Relaxed structures from a DFT study of these cases:
- Al on Ga's site with added H near the interface of amorphous SiO2 on amorphous InGaZnO4 (model 2)
- Al on Ga's site near the interface of amorphous SiO2 on amorphous InGaZnO4 (model 2)

They can include metastable forms and reference structures, such as a clean host or a free molecule. Learned potentials proposed many of the starting structures, and made any amorphous part.

A periodic cell (AlGa19HIn20O150Si35Zn20, charge +1), relaxed in r2SCAN:
246
Lattice="11 0 0 0 11 0 0 0 26.7144" pbc="T T T"
In 8.403 5.778 0.082
In 10.986 9.029 0.052
Zn 9.023 1.16 0.226
O 6.986 1.45 0.168
O 3.529 9.045 0.156
O 7.25 3.947 0.542
Zn 10.734 3.511 0.601
O 6.72 6.901 0.747
Zn 5.879 0.157 0.95
O 6.785 9.473 0.909
O 9.732 10.543 0.986
Ga 2.543 10.505 1.085
Zn 2.66 7.555 1.23
O 9.733 7.809 1.294
Zn 2.364 2.548 1.691
O 3.957 6.235 1.682
O 4.218 0.06 1.788
O 9.559 2.411 1.813
O 1.438 9.172 1.812
O 1.029 4.075 2.001
O 1.604 0.847 2.128
O 9.084 5.326 2.097
Zn 10.711 6.553 2.337
In 8.489 9.231 2.256
Zn 10.555 0.716 2.435
In 7.894 3.44 2.582
In 5.719 6.661 2.583
O 1.484 6.825 2.946
O 3.505 3.3 2.986
In 2.835 5.232 3.166
O 6.605 2.016 3.387
O 7.463 7.65 3.454
Ga 4.559 10.273 3.453
O 8.952 10.818 3.545
O 6.757 5.074 3.642
Ga 1.622 8.583 3.63
O 3.529 8.765 3.708
In 0.049 3.595 3.76
Ga 8.491 5.994 3.825
O 6.356 10.204 3.765
Zn 4.815 2.398 4.029
Zn 1.92 0.78 4.155
O 0.215 1.646 4.299
Ga 7.376 0.668 4.415
O 9.15 4.061 4.408
O 4.434 6.256 4.408
O 10.057 6.751 4.427
O 3.825 0.629 4.491
O 0.908 10.008 4.613
O 1.524 4.64 5.072
Zn 6.881 8.683 5.103
Zn 10.111 0.117 5.156
Ga 5.735 5.145 5.319
Ga 3.717 7.714 5.438
O 1.789 7.785 5.544
O 4.567 3.66 5.596
O 8.627 1.323 5.661
O 5.03 9.012 5.958
Ga 2.766 3.672 6.121
In 0.25 6.338 6.095
O 6.646 6.723 6.127
O 8.28 9.567 6.121
O 6.153 0.971 6.256
In 9.03 3.227 6.402
O 7.037 4.211 6.411
In 4.298 0.049 6.493
O 2.499 1.844 6.491
Ga 1.091 9.478 6.46
O 0.016 10.984 6.943
O 3.966 6.697 7.026
O 9.558 5.293 7.117
Zn 7.833 0.362 7.286
Zn 6.147 2.687 7.284
Ga 7.74 5.781 7.308
O 2.686 9.886 7.277
O 10.876 2.988 7.435
O 10.854 8.33 7.442
Ga 0.913 1.48 7.458
Zn 5.565 7.754 7.481
Ga 9.031 8.82 7.584
O 2.806 4.167 7.893
O 8.011 2.262 8.138
O 1.048 6.113 8.174
Ga 2.961 5.99 8.364
O 8.187 7.375 8.363
O 4.421 0.593 8.591
Zn 3.37 2.413 8.559
Zn 10.961 4.532 8.597
O 8.361 10.105 8.8
O 5.285 3.042 9.032
O 7.223 5.173 9.053
O 5.406 8.73 9.058
O 1.725 1.491 9.152
Ga 0.641 7.822 9.218
In 3.525 9.688 9.184
O 2.556 7.735 9.55
Ga 8.602 2.682 9.805
O 4.196 5.79 9.793
Ga 8.716 6.154 9.818
Ga 5.657 4.671 9.867
O 0.507 9.585 10.035
Zn 9.817 10.555 10.032
O 9.969 1.494 10.159
O 9.525 4.364 10.153
O 10.308 7.083 10.235
In 7.033 8.921 10.295
In 5.241 1.291 10.409
Ga 0.676 1.999 10.546
O 1.118 3.782 10.91
O 7.343 2.125 11.082
Ga 3.698 7.066 11.139
O 3.494 10.653 11.057
O 7.856 7.079 11.179
O 3.978 2.899 11.325
O 6.081 10.597 11.304
O 8.716 9.716 11.535
H 4.723 3.448 11.688
O 5.923 4.672 11.72
In 1.563 10.127 11.746
Al 2.615 3.968 11.805
Zn 10.579 4.666 11.915
O 5.297 7.852 11.88
O 0.935 1.117 12.124
O 3.014 5.65 12.232
In 9.641 7.926 12.254
O 2.709 8.275 12.252
In 7.593 0.362 12.463
Zn 7.046 3.364 12.658
O 10.794 6.297 12.835
In 6.663 6.391 12.78
In 4.393 9.643 12.761
Zn 1.449 7.1 13.192
O 0.314 9.041 13.315
O 6.177 1.87 13.469
O 2.417 3.516 13.476
O 8.079 4.764 13.525
O 10.306 3.471 13.605
O 8.985 0.751 13.826
O 8.152 7.57 13.827
O 2.446 10.476 13.797
In 0.882 2.097 13.942
O 5.628 10.507 14.159
In 3.407 5.104 14.328
O 5.248 6.213 14.407
Si 1.136 9.861 14.493
Si 9.164 4.126 14.587
Si 5.61 1.023 14.743
O 0.151 0.078 14.974
Si 9.505 0 15.129
O 2.129 6.553 15.09
O 4.145 1.558 15.203
O 8.935 9.516 15.301
O 8.28 3.056 15.426
Si 8.155 8.114 15.351
O 4.017 8.248 15.605
Si 5.283 7.237 15.706
O 1.624 2.428 15.773
O 9.849 5.043 15.751
O 6.588 8.144 15.787
O 1.432 8.96 15.791
O 6.588 1.177 16.039
Si 2.513 7.803 16.077
Si 3.155 2.398 16.154
O 3.851 3.985 16.168
O 9.18 0.812 16.476
Si 7.975 1.884 16.494
O 8.871 7.264 16.503
O 5.067 6.223 16.949
Si 9.392 5.859 17.086
Si 4.636 4.747 17.441
O 2.559 7.532 17.649
O 3.194 1.934 17.685
O 5.91 3.897 17.858
O 8.217 5.091 17.891
O 7.974 2.445 18.002
O 10.552 6.18 18.163
O 0.761 0.775 18.416
Si 7.394 3.853 18.52
O 3.621 4.839 18.663
Si 2.031 1.764 18.799
Si 2.575 7.925 19.224
O 1.409 3.184 19.257
O 9.876 9.771 19.262
O 2.992 9.459 19.483
Si 10.86 0.051 19.573
Si 10.85 6.548 19.725
O 1.125 7.531 19.789
O 2.899 1.084 19.988
O 3.646 7.043 20.032
O 7.37 3.887 20.127
Si 3.788 5.451 20.167
O 9.923 1.136 20.353
O 9.68 7.423 20.444
O 0.119 5.14 20.5
Si 9.287 8.99 20.608
O 0.961 10.515 20.649
Si 2.558 10.611 20.552
Si 1.254 3.986 20.658
O 5.25 5.229 20.735
O 2.644 4.737 21.044
O 7.694 9.053 20.963
Si 6.494 4.449 21.375
Si 9.388 0.593 21.796
O 0.978 2.859 21.783
O 9.816 9.98 21.84
O 7.766 0.543 21.894
O 3.186 10.491 22.006
Si 7.235 10.017 22.22
O 5.884 3.239 22.251
O 7.337 5.479 22.255
O 5.644 9.879 22.315
O 10.031 1.518 22.949
Si 4.405 10.614 23.033
Si 0.456 2.263 23.182
O 4.886 1.105 23.406
O 9.613 4.985 23.404
O 8.813 7.406 23.37
Si 8.256 5.882 23.52
Si 5.319 2.635 23.619
O 7.833 9.734 23.712
O 1.381 1.215 24.027
O 3.964 3.374 24.184
O 0.472 3.479 24.233
O 0.933 6.01 24.282
Si 8.866 8.672 24.379
O 3.9 9.921 24.393
Si 10.774 4.894 24.497
O 6.469 2.828 24.76
O 3.208 7.353 24.81
O 10.305 9.181 24.834
O 7.55 5.637 24.925
Si 2.049 6.376 25.395
Si 4.002 8.655 25.377
O 5.58 8.305 25.457
Si 1.207 1.264 25.651
Si 3.468 3.529 25.712
O 8.164 8.188 25.795
O 2.748 4.96 25.918
O 10.233 4.909 26.05
O 10.79 1.829 26.204
O 2.387 2.36 26.252
O 1.532 10.801 26.255
Si 6.371 2.911 26.379
Si 6.74 8.244 26.547
O 1.294 7.147 26.602
O 4.763 3.184 26.675

A periodic cell (AlGa19HIn20O150Si35Zn20, charge +1), relaxed in r2SCAN:
246
Lattice="11 0 0 0 11 0 0 0 26.7144" pbc="T T T"
In 10.983 9.038 0.037
In 8.382 5.833 0.09
O 3.464 9.085 0.063
Zn 9.026 1.176 0.236
O 6.989 1.48 0.183
Zn 10.72 3.543 0.61
O 7.228 3.984 0.562
O 6.63 6.926 0.716
Zn 5.875 0.19 0.946
O 6.767 9.497 0.899
O 9.738 10.55 0.984
Ga 2.532 10.515 1.09
Zn 2.665 7.572 1.203
O 9.718 7.808 1.261
Zn 2.364 2.543 1.719
O 3.934 6.256 1.72
O 4.225 0.022 1.789
O 9.561 2.421 1.818
O 1.465 9.157 1.825
O 1.034 4.069 2.011
O 9.076 5.347 2.085
O 1.627 0.841 2.162
In 8.476 9.234 2.232
Zn 10.57 0.713 2.441
Zn 10.702 6.592 2.351
In 7.889 3.447 2.574
In 5.704 6.679 2.599
O 3.51 3.303 3.013
O 1.471 6.827 2.982
In 2.817 5.233 3.19
O 6.615 2.004 3.382
O 7.463 7.649 3.436
Ga 4.573 10.244 3.454
O 8.957 10.797 3.537
O 6.747 5.08 3.638
Ga 1.688 8.577 3.649
O 3.585 8.72 3.732
In 0.049 3.571 3.764
Ga 8.491 5.998 3.818
O 6.369 10.181 3.792
Zn 4.824 2.372 4.03
Zn 1.936 0.809 4.252
O 0.181 1.613 4.274
Ga 7.391 0.654 4.407
O 9.148 4.072 4.383
O 10.052 6.769 4.424
O 3.869 0.598 4.505
O 4.418 6.217 4.478
O 0.965 9.984 4.652
O 1.539 4.619 5.081
Zn 6.91 8.674 5.12
Zn 10.106 0.065 5.155
Ga 5.751 5.126 5.325
Ga 3.752 7.653 5.543
O 8.641 1.325 5.643
O 4.6 3.609 5.635
O 1.853 7.753 5.593
O 5.043 8.967 6.013
Ga 2.776 3.601 6.12
In 0.288 6.336 6.065
O 6.673 6.751 6.105
O 8.327 9.583 6.11
O 6.178 0.959 6.271
O 2.396 1.78 6.332
In 9.018 3.235 6.37
O 7.065 4.243 6.404
In 4.331 0.012 6.513
Ga 1.135 9.473 6.496
O 0.004 10.956 6.952
O 9.585 5.319 7.051
Zn 6.127 2.715 7.22
O 4.033 6.626 7.201
Zn 7.872 0.407 7.284
Ga 7.793 5.842 7.275
O 2.723 9.852 7.336
Ga 0.882 1.491 7.415
O 10.864 3.008 7.376
Zn 5.637 7.74 7.534
O 10.918 8.311 7.455
Ga 9.117 8.874 7.569
O 2.807 4.06 7.898
O 8.045 2.305 8.142
O 1.073 6.083 8.2
O 8.284 7.429 8.338
Zn 10.869 4.566 8.522
Ga 2.953 5.851 8.466
O 4.445 0.587 8.599
Zn 3.373 2.384 8.747
O 8.462 10.175 8.79
O 5.361 3.076 8.993
O 7.174 5.347 8.993
O 1.649 1.484 9.103
O 5.5 8.79 9.064
Ga 0.675 7.777 9.245
In 3.579 9.651 9.232
O 2.638 7.614 9.637
Ga 8.639 2.747 9.817
Ga 5.717 4.66 9.87
Ga 8.694 6.236 9.852
O 0.588 9.555 10.016
Zn 9.963 10.647 9.985
O 9.557 4.438 10.101
O 10.019 1.592 10.246
O 3.893 5.284 10.159
In 5.519 1.291 10.269
O 10.352 7.068 10.296
In 7.144 9.074 10.268
Ga 0.757 2.108 10.557
O 3.668 2.422 10.889
O 7.361 2.115 11.018
O 3.483 10.571 11.091
O 1.31 3.775 11.174
O 7.882 7.273 11.177
Ga 3.505 7.055 11.304
H 3.212 1.704 11.367
O 6.173 10.621 11.388
O 6.339 4.824 11.547
O 8.856 9.882 11.532
Al 3.106 4.13 11.563
In 1.552 10.09 11.802
Zn 10.763 4.83 11.879
O 5.159 7.78 11.863
O 1.017 1.114 12.089
In 9.64 8.054 12.3
In 7.799 0.555 12.425
O 2.631 5.726 12.363
O 2.611 8.304 12.404
In 6.684 6.486 12.781
In 4.416 9.627 12.776
Zn 6.228 3.514 12.942
O 10.663 6.386 12.944
O 4.216 3.807 12.975
Zn 1.358 7.088 13.363
O 0.272 9.188 13.422
O 10.078 3.608 13.518
O 6.37 1.721 13.571
O 9.32 0.793 13.832
In 0.364 2.005 13.814
O 7.701 4.821 13.813
O 8.109 7.712 13.84
O 2.502 10.512 13.856
In 3.519 5.192 14.273
O 5.575 10.389 14.272
O 5.261 6.451 14.416
Si 8.95 4.168 14.602
Si 1.217 9.909 14.577
O 1.982 2.993 14.666
Si 5.657 0.902 14.807
Si 9.616 0.013 15.223
O 0.284 0.151 15.178
O 4.225 1.557 15.202
O 2.194 6.544 15.163
O 8.968 9.569 15.33
O 8.259 2.958 15.434
Si 8.163 8.17 15.391
Si 3.093 2.546 15.742
O 9.751 4.992 15.779
Si 5.316 7.322 15.797
O 4.031 8.308 15.826
O 1.452 8.946 15.842
O 6.637 8.207 15.942
O 6.608 1.055 16.13
O 3.882 4.01 16.117
Si 2.526 7.79 16.172
O 9.201 0.817 16.538
Si 7.959 1.847 16.549
O 8.94 7.289 16.482
O 5.115 6.203 16.965
O 2.41 2.005 17.076
Si 9.345 5.858 17.095
Si 4.637 4.732 17.416
O 2.465 7.459 17.731
O 5.877 3.845 17.873
O 8.13 5.137 17.895
O 7.981 2.463 18.034
O 10.497 6.133 18.198
O 0.452 0.746 18.305
Si 1.734 1.747 18.505
Si 7.363 3.864 18.532
O 3.589 4.79 18.618
O 1.233 3.13 19.174
Si 2.501 7.859 19.299
O 9.807 9.698 19.302
O 2.844 1.022 19.445
O 2.958 9.382 19.544
Si 10.725 0.029 19.568
Si 10.783 6.494 19.764
O 1.042 7.499 19.868
O 7.354 3.894 20.14
Si 3.728 5.351 20.145
O 3.556 6.946 20.09
O 9.79 1.093 20.368
Si 2.545 10.716 20.367
O 0.059 5.077 20.525
O 9.604 7.356 20.486
Si 1.167 3.888 20.609
O 0.95 10.641 20.573
O 5.181 5.135 20.737
Si 9.231 8.927 20.654
O 2.587 4.583 20.976
O 7.64 9.007 21.002
Si 6.451 4.41 21.388
O 0.917 2.745 21.728
Si 9.321 0.545 21.827
O 3.248 10.888 21.794
O 7.702 0.5 21.927
O 9.791 9.94 21.857
Si 7.154 9.98 22.235
O 5.876 3.171 22.256
O 7.257 5.459 22.284
O 5.56 9.864 22.275
O 9.983 1.469 22.97
Si 4.339 10.666 22.953
Si 0.412 2.22 23.164
O 9.565 4.981 23.397
O 8.764 7.394 23.37
O 4.928 1.056 23.533
Si 8.205 5.87 23.529
Si 5.327 2.61 23.651
O 7.755 9.703 23.724
O 1.347 1.2 24.032
O 3.96 3.352 24.188
O 0.438 3.473 24.17
O 3.706 9.837 24.184
O 0.907 5.993 24.279
Si 8.813 8.658 24.382
Si 10.739 4.88 24.478
O 6.477 2.863 24.777
O 3.208 7.305 24.8
O 10.25 9.174 24.831
O 7.516 5.638 24.943
Si 3.936 8.678 25.287
Si 2.029 6.354 25.387
O 5.538 8.432 25.409
Si 1.179 1.271 25.655
Si 3.455 3.513 25.714
O 8.11 8.174 25.796
O 2.722 4.938 25.917
O 10.2 4.901 26.032
O 10.771 1.861 26.198
O 2.377 2.343 26.25
O 1.479 10.81 26.276
Si 6.367 2.939 26.394
Si 6.673 8.276 26.526
O 1.287 7.145 26.593
O 4.75 3.182 26.682

A periodic cell (AlGa19HIn20O150Si35Zn20, charge +1), relaxed in r2SCAN:
246
Lattice="11 0 0 0 11 0 0 0 26.7144" pbc="T T T"
In 8.397 5.779 0.076
In 10.989 9.039 0.058
Zn 9.025 1.169 0.233
O 6.986 1.453 0.168
O 3.527 9.057 0.156
O 7.248 3.951 0.538
Zn 10.736 3.521 0.607
O 6.711 6.902 0.743
Zn 5.879 0.157 0.938
O 6.789 9.476 0.907
O 9.738 10.554 0.994
Ga 2.542 10.521 1.099
Zn 2.66 7.568 1.234
O 9.734 7.82 1.298
Zn 2.367 2.553 1.712
O 3.948 6.24 1.69
O 4.225 0.065 1.788
O 9.556 2.422 1.81
O 1.44 9.181 1.816
O 1.029 4.083 2.014
O 9.076 5.336 2.095
O 1.619 0.855 2.155
Zn 10.707 6.566 2.344
In 8.488 9.237 2.257
Zn 10.566 0.728 2.44
In 7.892 3.449 2.578
In 5.714 6.665 2.581
O 3.502 3.313 3.013
O 1.478 6.84 2.961
In 2.821 5.242 3.174
O 6.606 2.026 3.388
O 7.456 7.655 3.454
Ga 4.558 10.275 3.451
O 8.944 10.821 3.546
O 6.747 5.08 3.646
Ga 1.627 8.602 3.634
O 3.535 8.763 3.705
In 0.042 3.604 3.772
Ga 8.484 6.001 3.824
O 6.355 10.204 3.772
Zn 4.819 2.4 4.035
Zn 1.916 0.827 4.225
O 0.173 1.646 4.278
Ga 7.375 0.671 4.405
O 9.14 4.075 4.409
O 4.426 6.254 4.415
O 10.049 6.761 4.426
O 3.842 0.633 4.488
O 0.92 10.021 4.625
O 1.522 4.642 5.088
Zn 6.875 8.69 5.107
Zn 10.092 0.11 5.155
Ga 5.727 5.161 5.325
Ga 3.714 7.713 5.443
O 4.577 3.648 5.637
O 1.795 7.796 5.558
O 8.61 1.335 5.664
O 5.012 9.018 5.968
Ga 2.756 3.635 6.131
In 0.251 6.348 6.087
O 6.642 6.749 6.13
O 8.274 9.582 6.12
O 6.135 0.99 6.264
O 2.395 1.812 6.357
In 8.999 3.24 6.402
O 7.037 4.246 6.415
In 4.281 0.066 6.497
Ga 1.091 9.487 6.469
O 10.979 10.971 6.941
O 3.972 6.671 7.03
O 9.556 5.31 7.113
Zn 6.083 2.736 7.23
Zn 7.812 0.382 7.281
Ga 7.745 5.817 7.31
O 2.677 9.914 7.302
Ga 0.88 1.48 7.425
O 10.829 2.982 7.446
O 10.857 8.329 7.443
Zn 5.55 7.766 7.483
Ga 9.041 8.854 7.583
O 2.779 4.115 7.908
O 7.962 2.27 8.16
O 1.058 6.112 8.167
Ga 2.956 5.956 8.353
O 8.207 7.405 8.366
O 4.42 0.643 8.596
Zn 10.954 4.543 8.577
Zn 3.336 2.444 8.76
O 8.344 10.131 8.799
O 5.305 3.126 9.025
O 1.668 1.46 9.112
O 7.226 5.221 9.06
O 5.402 8.749 9.053
Ga 0.646 7.821 9.215
In 3.532 9.724 9.203
O 2.558 7.753 9.558
Ga 8.629 2.713 9.796
O 4.142 5.742 9.813
Ga 8.729 6.176 9.816
Ga 5.679 4.721 9.908
O 0.462 9.576 10.03
Zn 9.79 10.572 10.045
O 9.539 4.381 10.138
In 5.527 1.37 10.236
O 9.959 1.504 10.187
O 10.333 7.064 10.249
In 7.028 8.934 10.291
Ga 0.668 2.013 10.526
O 1.132 3.788 10.923
O 3.662 2.511 11.02
O 7.38 2.162 11.093
Ga 3.67 7.064 11.139
O 3.431 10.611 11.089
O 7.865 7.103 11.174
O 6.081 10.642 11.253
H 3.246 1.705 11.393
O 8.697 9.724 11.546
Al 2.705 3.922 11.73
O 5.898 4.73 11.738
In 1.518 10.07 11.742
Zn 10.605 4.682 11.902
O 5.279 7.87 11.863
O 1.016 1.121 12.09
O 3.018 5.609 12.213
In 9.643 7.936 12.256
O 2.681 8.229 12.289
In 7.556 0.339 12.516
Zn 6.955 3.399 12.663
In 6.676 6.414 12.775
In 4.36 9.638 12.767
O 10.775 6.297 12.86
Zn 1.448 7.041 13.216
O 0.292 9.063 13.306
O 2.616 3.392 13.393
O 6.183 1.877 13.489
O 8.093 4.752 13.511
O 10.348 3.476 13.598
O 9.012 0.726 13.817
O 8.155 7.583 13.828
O 2.457 10.457 13.804
In 0.934 2.106 13.9
O 5.67 10.507 14.115
In 3.475 5.052 14.276
O 5.277 6.212 14.402
Si 1.142 9.845 14.492
Si 9.181 4.115 14.568
Si 5.625 1.011 14.751
O 0.182 0.074 14.99
O 2.178 6.482 15.081
Si 9.533 10.994 15.131
O 4.153 1.503 15.225
O 8.959 9.51 15.318
O 8.302 3.039 15.409
Si 8.164 8.116 15.357
O 4.023 8.232 15.592
O 1.653 2.487 15.725
O 9.855 5.033 15.743
Si 5.298 7.232 15.701
O 6.594 8.154 15.789
O 1.423 8.888 15.752
O 6.612 1.157 16.038
Si 3.174 2.396 16.141
O 3.903 3.962 16.147
Si 2.525 7.753 16.057
O 9.204 0.808 16.475
Si 7.998 1.876 16.486
O 8.869 7.249 16.501
O 5.09 6.214 16.942
Si 9.4 5.846 17.08
Si 4.659 4.736 17.43
O 2.566 7.509 17.633
O 3.174 1.931 17.67
O 5.927 3.887 17.863
O 8.232 5.079 17.895
O 7.993 2.437 17.995
O 10.56 6.173 18.156
O 0.754 0.77 18.407
Si 7.411 3.841 18.523
O 3.63 4.826 18.64
Si 2.023 1.759 18.792
Si 2.583 7.913 19.205
O 1.403 3.177 19.255
O 9.868 9.768 19.26
O 3 9.448 19.464
Si 10.859 0.043 19.567
Si 10.857 6.544 19.717
O 1.132 7.528 19.775
O 2.897 1.073 19.973
O 3.653 7.031 20.012
O 7.385 3.87 20.13
Si 3.798 5.439 20.145
O 9.933 1.131 20.354
O 9.688 7.42 20.44
O 0.128 5.14 20.499
Si 2.563 10.597 20.534
Si 9.29 8.985 20.61
O 0.966 10.497 20.631
Si 1.26 3.982 20.655
O 5.264 5.22 20.707
O 2.658 4.726 21.027
O 7.698 9.048 20.97
Si 6.5 4.444 21.368
Si 9.397 0.589 21.797
O 0.987 2.86 21.786
O 9.824 9.976 21.84
O 7.775 0.54 21.895
O 3.192 10.479 21.988
O 7.341 5.479 22.247
Si 7.241 10.016 22.224
O 5.878 3.245 22.251
O 5.65 9.882 22.32
O 10.041 1.515 22.949
Si 4.402 10.614 23.026
Si 0.463 2.265 23.185
O 4.873 1.11 23.393
O 9.614 4.985 23.403
O 8.815 7.405 23.369
Si 8.256 5.881 23.515
Si 5.311 2.637 23.617
O 7.838 9.734 23.716
O 1.387 1.221 24.035
O 3.959 3.377 24.188
O 0.475 3.484 24.233
O 0.933 6.015 24.287
Si 8.869 8.668 24.382
O 3.893 9.925 24.387
Si 10.774 4.898 24.498
O 6.463 2.823 24.758
O 3.206 7.359 24.815
O 10.306 9.178 24.839
O 7.546 5.634 24.917
Si 2.047 6.382 25.4
Si 3.998 8.665 25.378
O 5.578 8.318 25.456
Si 1.209 1.274 25.659
Si 3.466 3.535 25.717
O 8.163 8.18 25.794
O 2.748 4.967 25.922
O 10.231 4.913 26.051
O 10.791 1.839 26.207
O 2.386 2.368 26.262
O 1.53 10.812 26.267
Si 6.369 2.912 26.377
Si 6.738 8.246 26.545
O 1.293 7.152 26.608
O 4.763 3.189 26.678

A periodic cell (AlGa19HIn20O150Si35Zn20, charge +1), relaxed in r2SCAN:
246
Lattice="11 0 0 0 11 0 0 0 26.7144" pbc="T T T"
In 8.389 5.825 0.105
In 10.988 9.029 0.053
O 3.474 9.065 0.089
Zn 9.03 1.166 0.244
O 6.995 1.472 0.185
Zn 10.722 3.531 0.613
O 7.232 3.977 0.568
O 6.643 6.92 0.734
O 6.775 9.493 0.911
Zn 5.888 0.19 0.973
O 9.742 10.541 0.994
Ga 2.538 10.507 1.101
Zn 2.663 7.556 1.217
O 9.718 7.797 1.274
Zn 2.362 2.538 1.72
O 3.941 6.242 1.723
O 4.23 0.015 1.797
O 9.56 2.414 1.817
O 1.461 9.152 1.827
O 1.032 4.062 2.01
O 9.078 5.336 2.098
O 1.633 0.835 2.164
In 8.477 9.224 2.248
Zn 10.575 0.707 2.446
Zn 10.701 6.579 2.362
In 7.891 3.436 2.583
In 5.707 6.663 2.612
O 3.514 3.298 3.004
O 1.475 6.819 2.974
In 2.823 5.226 3.198
O 6.615 1.988 3.376
O 7.464 7.636 3.452
Ga 4.575 10.236 3.463
O 8.952 10.791 3.544
O 6.749 5.063 3.654
Ga 1.679 8.57 3.651
O 3.578 8.717 3.739
In 0.049 3.569 3.765
Ga 8.491 5.986 3.834
O 6.372 10.17 3.789
Zn 4.826 2.368 4.024
Zn 1.938 0.811 4.263
O 0.174 1.608 4.262
Ga 7.383 0.646 4.421
O 9.149 4.067 4.394
O 10.054 6.758 4.433
O 3.879 0.594 4.508
O 4.426 6.217 4.477
O 0.96 9.982 4.645
Zn 10.106 0.064 5.15
O 1.536 4.615 5.074
Zn 6.903 8.665 5.126
Ga 5.747 5.11 5.34
Ga 3.748 7.662 5.532
O 8.643 1.322 5.647
O 4.591 3.603 5.615
O 1.841 7.745 5.583
O 5.049 8.969 6.017
Ga 2.774 3.584 6.104
In 0.282 6.324 6.076
O 6.67 6.726 6.127
O 8.319 9.569 6.116
O 6.19 0.944 6.271
O 2.373 1.766 6.288
In 9.025 3.231 6.378
O 7.057 4.219 6.435
In 4.324 0.03 6.524
Ga 1.129 9.466 6.486
O 10.993 10.945 6.944
O 9.573 5.311 7.081
O 4.02 6.638 7.177
Zn 7.885 0.394 7.288
Zn 6.166 2.667 7.269
Ga 7.769 5.81 7.313
O 2.722 9.835 7.311
Ga 0.879 1.481 7.4
O 10.883 3.014 7.362
Zn 5.631 7.733 7.532
O 10.918 8.303 7.458
Ga 9.119 8.856 7.565
O 2.806 4.059 7.873
O 8.097 2.282 8.157
O 1.069 6.083 8.209
O 8.275 7.42 8.348
Ga 2.948 5.854 8.429
Zn 10.885 4.548 8.534
O 4.435 0.57 8.606
Zn 3.359 2.421 8.791
O 8.483 10.164 8.789
O 5.432 3.038 9.012
O 1.644 1.431 9.073
O 7.158 5.342 9.06
O 5.491 8.725 9.1
Ga 0.685 7.789 9.245
In 3.588 9.648 9.208
O 2.63 7.65 9.631
Ga 8.669 2.736 9.828
Ga 8.705 6.249 9.849
Ga 5.68 4.627 9.887
O 0.598 9.566 10.014
Zn 9.988 10.666 9.967
O 9.55 4.455 10.112
O 3.877 5.359 10.094
In 7.153 9.093 10.245
O 10.056 1.599 10.272
O 10.354 7.091 10.302
In 5.25 1.306 10.446
Ga 0.848 2.072 10.567
O 3.596 2.54 10.779
O 7.409 2.244 11.126
O 1.259 3.808 11.114
O 3.545 10.519 11.106
O 7.875 7.261 11.184
Ga 3.543 7.052 11.268
Al 3.057 4.086 11.441
O 6.206 10.672 11.358
O 8.864 9.864 11.516
O 6.025 4.84 11.663
Zn 10.732 4.816 11.846
In 1.589 10.09 11.78
O 5.161 7.801 11.925
O 0.991 1.074 12.106
In 9.653 8.037 12.286
In 7.83 0.537 12.38
O 2.771 5.669 12.369
O 2.598 8.262 12.39
Zn 6.795 3.441 12.704
In 6.673 6.502 12.776
In 4.4 9.606 12.831
O 10.68 6.36 12.937
O 3.988 3.601 13.025
H 3.914 2.681 13.3
Zn 1.379 7.04 13.319
O 0.26 9.178 13.396
O 6.36 1.754 13.523
O 10.185 3.6 13.555
O 7.897 4.843 13.637
O 9.305 0.807 13.827
In 0.392 1.957 13.826
O 8.118 7.706 13.847
O 2.501 10.475 13.871
In 3.51 5.157 14.295
O 5.585 10.428 14.28
O 5.293 6.323 14.454
Si 9.053 4.207 14.585
Si 1.195 9.87 14.56
Si 5.684 0.949 14.78
O 1.951 2.95 14.776
O 4.23 1.612 15.135
Si 9.599 0.027 15.215
O 0.269 0.112 15.175
O 2.165 6.492 15.164
O 8.902 9.609 15.346
O 8.257 3.046 15.403
Si 8.147 8.184 15.39
O 4.013 8.251 15.74
Si 3.097 2.528 15.814
O 9.78 5.051 15.782
Si 5.305 7.272 15.791
O 1.429 8.9 15.821
O 6.61 8.18 15.917
O 6.619 1.139 16.105
O 3.877 4.006 16.149
Si 2.511 7.753 16.149
O 9.219 0.886 16.506
Si 7.98 1.921 16.519
O 8.935 7.333 16.497
O 5.09 6.212 17.004
Si 9.349 5.901 17.103
O 2.513 1.939 17.163
Si 4.632 4.734 17.45
O 2.494 7.466 17.719
O 5.884 3.859 17.888
O 8.124 5.18 17.887
O 8.014 2.518 18.011
O 10.502 6.154 18.205
O 0.48 0.735 18.335
Si 7.376 3.9 18.536
Si 1.762 1.729 18.567
O 3.583 4.772 18.648
O 1.254 3.129 19.189
Si 2.518 7.857 19.292
O 9.806 9.693 19.313
O 2.85 1.021 19.537
O 2.969 9.381 19.545
Si 10.734 0.014 19.588
Si 10.794 6.499 19.774
O 1.059 7.497 19.86
O 7.37 3.918 20.142
O 3.569 6.944 20.087
Si 3.73 5.35 20.171
O 9.803 1.087 20.38
Si 2.546 10.686 20.412
O 0.065 5.077 20.522
O 9.62 7.357 20.504
Si 1.172 3.889 20.626
O 0.949 10.603 20.595
Si 9.233 8.925 20.671
O 5.186 5.132 20.752
O 2.585 4.592 21.005
O 7.643 8.998 21.017
Si 6.464 4.415 21.401
O 0.914 2.742 21.736
Si 9.322 0.544 21.838
O 3.237 10.831 21.842
O 7.702 0.494 21.929
O 9.792 9.939 21.869
O 5.898 3.168 22.26
O 7.264 5.468 22.294
O 5.567 9.849 22.296
Si 7.16 9.974 22.251
O 9.979 1.471 22.979
Si 4.351 10.652 22.985
Si 0.412 2.216 23.176
O 9.572 4.984 23.401
O 8.771 7.398 23.38
O 4.939 1.055 23.526
Si 8.213 5.873 23.541
Si 5.341 2.608 23.655
O 7.767 9.707 23.738
O 1.348 1.193 24.034
O 3.972 3.349 24.187
O 0.441 3.471 24.177
O 3.729 9.843 24.231
O 0.914 5.99 24.282
Si 8.822 8.658 24.399
Si 10.744 4.88 24.486
O 6.489 2.858 24.781
O 3.212 7.304 24.806
O 10.26 9.172 24.845
O 7.525 5.637 24.953
Si 3.947 8.665 25.315
Si 2.035 6.349 25.393
O 5.548 8.411 25.426
Si 1.188 1.261 25.661
Si 3.463 3.507 25.714
O 8.118 8.171 25.808
O 2.73 4.932 25.915
O 10.205 4.897 26.038
O 10.778 1.85 26.2
O 2.385 2.337 26.246
O 1.494 10.802 26.279
Si 6.374 2.932 26.399
Si 6.683 8.269 26.544
O 1.29 7.136 26.597
O 4.758 3.175 26.681
